Relaxed surfaces of YAgSb2 (P4/nmm)

Miller indices refer to the conventional cell with roughly a = 4.3 Å, c = 10.5 Å. A slab's termination, or an adsorbate's site, needn't be the most stable one. Unless it was free, the lattice is the bulk crystal's, which may come from another functional.

A (112) slab (6 Ag, 12 Sb and 6 Y atoms), relaxed in r2SCAN:
24
Lattice="6.0655 0 0 0 12.3053 0 0 0 21.3135" pbc="T T F"
Sb 0 5.527 7.516
Sb 1.461 9.279 7.985
Sb 4.604 9.279 7.985
Sb 0 0.679 8.146
Ag 1.415 3.122 8.096
Ag 4.651 3.122 8.096
Y 3.033 6.385 8.152
Y 3.033 12.107 8.285
Sb 3.033 4.061 10.147
Y 0 10.682 10.621
Ag 1.41 1.668 10.657
Ag 4.655 1.668 10.657
Y 0 4.96 10.693
Sb 1.539 7.821 10.657
Sb 4.527 7.821 10.657
Sb 3.033 11.58 11.167
Y 3.033 3.534 13.028
Ag 1.415 0.214 13.217
Ag 4.651 0.214 13.217
Sb 0 2.657 13.168
Y 3.033 9.256 13.161
Sb 1.461 6.362 13.329
Sb 4.604 6.362 13.329
Sb 0 10.115 13.798

A (112) slab with H added as an adsorbate (6 Ag, 1 H, 12 Sb and 6 Y atoms), relaxed in r2SCAN with the first 14 atoms held:
25
Lattice="6.0655 0 0 0 12.3053 0 0 0 21.3135" pbc="T T F"
Sb 0 5.527 6.266
Sb 1.461 9.279 6.735
Sb 4.604 9.279 6.735
Ag 1.415 3.122 6.846
Ag 4.651 3.122 6.846
Sb 0 0.679 6.896
Y 3.033 6.385 6.902
Y 3.033 12.107 7.035
Sb 3.033 4.061 8.897
Ag 1.41 1.668 9.407
Ag 4.655 1.668 9.407
Sb 1.539 7.821 9.407
Sb 4.527 7.821 9.407
Y 0 10.682 9.371
Y 0 4.944 9.415
Sb 3.033 11.596 9.898
Sb 0 2.676 11.79
Y 3.033 3.396 11.823
Y 3.033 9.288 11.893
Sb 1.485 6.351 12.103
Sb 4.581 6.351 12.103
Ag 1.529 0.309 12.202
Ag 4.536 0.309 12.202
Sb 0 10.232 12.501
H 3.033 1.333 12.827

A (112) slab with H added as an adsorbate (6 Ag, 1 H, 12 Sb and 6 Y atoms), relaxed in r2SCAN with the first 14 atoms held:
25
Lattice="6.0655 0 0 0 12.3053 0 0 0 21.3135" pbc="T T F"
Sb 0 5.527 6.266
Sb 1.461 9.279 6.735
Sb 4.604 9.279 6.735
Ag 1.415 3.122 6.846
Ag 4.651 3.122 6.846
Sb 0 0.679 6.896
Y 3.033 6.385 6.902
Y 3.033 12.107 7.035
Sb 3.033 4.061 8.897
Ag 1.41 1.668 9.407
Ag 4.655 1.668 9.407
Sb 1.539 7.821 9.407
Sb 4.527 7.821 9.407
Y 0 10.682 9.371
Y 0.002 4.985 9.44
Sb 3.042 11.559 9.938
H 5.476 9.506 11.352
Y 3.029 3.57 11.78
Ag 1.363 0.227 11.902
Sb 0.001 2.694 11.897
Y 3.09 9.198 11.888
Ag 4.629 0.267 11.991
Sb 1.495 6.382 12.095
Sb 4.598 6.358 12.09
Sb 6.037 10.239 12.894

A (112) slab with CO added as an adsorbate (6 Ag, 1 C, 1 O, 12 Sb and 6 Y atoms), relaxed in r2SCAN with the first 14 atoms held:
26
Lattice="6.0655 0 0 0 12.3053 0 0 0 21.3135" pbc="T T F"
Sb 0 5.527 6.266
Sb 1.461 9.279 6.735
Sb 4.604 9.279 6.735
Ag 1.415 3.122 6.846
Ag 4.651 3.122 6.846
Sb 0 0.679 6.896
Y 3.033 6.385 6.902
Y 3.033 12.107 7.035
Sb 3.033 4.061 8.897
Ag 1.41 1.668 9.407
Ag 4.655 1.668 9.407
Sb 1.539 7.821 9.407
Sb 4.527 7.821 9.407
Y 0 10.682 9.371
Y 0 4.95 9.455
Sb 3.033 11.565 9.912
Y 3.034 3.502 11.819
Sb 0 2.625 11.933
Y 3.033 9.244 11.913
Ag 1.422 0.194 11.969
Ag 4.643 0.193 11.97
Sb 1.457 6.355 12.094
Sb 4.604 6.353 12.097
Sb 0.001 10.094 12.546
C 2.956 4.2 14.232
O 2.923 4.525 15.317

A (112) slab with CO added as an adsorbate (6 Ag, 1 C, 1 O, 12 Sb and 6 Y atoms), relaxed in r2SCAN with the first 14 atoms held:
26
Lattice="6.0655 0 0 0 12.3053 0 0 0 21.3135" pbc="T T F"
Sb 0 5.527 6.266
Sb 1.461 9.279 6.735
Sb 4.604 9.279 6.735
Ag 1.415 3.122 6.846
Ag 4.651 3.122 6.846
Sb 0 0.679 6.896
Y 3.033 6.385 6.902
Y 3.033 12.107 7.035
Sb 3.033 4.061 8.897
Ag 1.41 1.668 9.407
Ag 4.655 1.668 9.407
Sb 1.539 7.821 9.407
Sb 4.527 7.821 9.407
Y 0 10.682 9.371
Y 0 4.969 9.423
Sb 3.033 11.592 9.886
Sb 0 2.681 11.845
Y 3.032 3.553 11.779
Y 3.033 9.271 11.889
Ag 1.45 0.242 12.122
Ag 4.618 0.243 12.121
Sb 1.469 6.366 12.102
Sb 4.595 6.366 12.102
Sb 0 10.118 12.532
C 3.031 0.552 13.733
O 3.033 0.7 14.869

A (112) slab (6 Ag, 12 Sb and 6 Y atoms), relaxed in HSE06+D4 with the first 14 atoms held:
24
Lattice="6.0655 0 0 0 12.3053 0 0 0 21.3135" pbc="T T F"
Sb 0 5.527 6.266
Sb 1.461 9.279 6.735
Sb 4.604 9.279 6.735
Ag 1.415 3.122 6.846
Ag 4.651 3.122 6.846
Sb 0 0.679 6.896
Y 3.033 6.385 6.902
Y 3.033 12.107 7.035
Sb 3.033 4.061 8.897
Ag 1.41 1.668 9.407
Ag 4.655 1.668 9.407
Sb 1.539 7.821 9.407
Sb 4.527 7.821 9.407
Y 0 10.682 9.371
Y 0 4.967 9.406
Sb 3.033 11.566 9.896
Y 3.033 3.546 11.743
Sb 0 2.669 11.85
Y 3.033 9.261 11.867
Ag 1.417 0.205 11.957
Ag 4.648 0.205 11.957
Sb 1.444 6.379 11.996
Sb 4.622 6.379 11.996
Sb 0 10.075 12.473

A (112) slab with H added as an adsorbate (6 Ag, 1 H, 12 Sb and 6 Y atoms), relaxed in HSE06+D4 with the first 14 atoms held:
25
Lattice="6.0655 0 0 0 12.3053 0 0 0 21.3135" pbc="T T F"
Sb 0 5.527 6.266
Sb 1.461 9.279 6.735
Sb 4.604 9.279 6.735
Ag 1.415 3.122 6.846
Ag 4.651 3.122 6.846
Sb 0 0.679 6.896
Y 3.033 6.385 6.902
Y 3.033 12.107 7.035
Sb 3.033 4.061 8.897
Ag 1.41 1.668 9.407
Ag 4.655 1.668 9.407
Sb 1.539 7.821 9.407
Sb 4.527 7.821 9.407
Y 0 10.682 9.371
Y 0 4.943 9.373
Sb 3.033 11.585 9.865
Sb 0 2.69 11.739
Y 3.033 3.367 11.8
Y 3.033 9.3 11.857
Sb 1.453 6.377 11.989
Sb 4.612 6.377 11.989
Ag 1.518 0.297 12.152
Ag 4.548 0.297 12.152
Sb 0 10.167 12.434
H 3.033 1.335 12.796

A (112) slab with H added as an adsorbate (6 Ag, 1 H, 12 Sb and 6 Y atoms), relaxed in HSE06+D4 with the first 14 atoms held:
25
Lattice="6.0655 0 0 0 12.3053 0 0 0 21.3135" pbc="T T F"
Sb 0 5.527 6.266
Sb 1.461 9.279 6.735
Sb 4.604 9.279 6.735
Ag 1.415 3.122 6.846
Ag 4.651 3.122 6.846
Sb 0 0.679 6.896
Y 3.033 6.385 6.902
Y 3.033 12.107 7.035
Sb 3.033 4.061 8.897
Ag 1.41 1.668 9.407
Ag 4.655 1.668 9.407
Sb 1.539 7.821 9.407
Sb 4.527 7.821 9.407
Y 0 10.682 9.371
Y 0.002 4.978 9.412
Sb 3.042 11.537 9.919
H 5.464 9.481 11.264
Sb 6.06 2.688 11.829
Y 3.026 3.604 11.755
Ag 1.377 0.218 11.886
Y 3.083 9.199 11.855
Ag 4.635 0.24 11.968
Sb 1.456 6.38 12.018
Sb 4.637 6.366 12.013
Sb 6.049 10.189 12.804

A (112) slab with CO added as an adsorbate (6 Ag, 1 C, 1 O, 12 Sb and 6 Y atoms), relaxed in HSE06+D4 with the first 14 atoms held:
26
Lattice="6.0655 0 0 0 12.3053 0 0 0 21.3135" pbc="T T F"
Sb 0 5.527 6.266
Sb 1.461 9.279 6.735
Sb 4.604 9.279 6.735
Ag 1.415 3.122 6.846
Ag 4.651 3.122 6.846
Sb 0 0.679 6.896
Y 3.033 6.385 6.902
Y 3.033 12.107 7.035
Sb 3.033 4.061 8.897
Ag 1.41 1.668 9.407
Ag 4.655 1.668 9.407
Sb 1.539 7.821 9.407
Sb 4.527 7.821 9.407
Y 0 10.682 9.371
Y 0 4.952 9.414
Sb 3.033 11.558 9.894
Y 3.035 3.501 11.772
Sb 0.001 2.642 11.87
Y 3.033 9.249 11.869
Ag 1.418 0.186 11.959
Ag 4.649 0.186 11.959
Sb 1.436 6.369 11.989
Sb 4.624 6.365 11.993
Sb 0 10.055 12.47
C 2.937 4.307 14.163
O 2.895 4.667 15.228
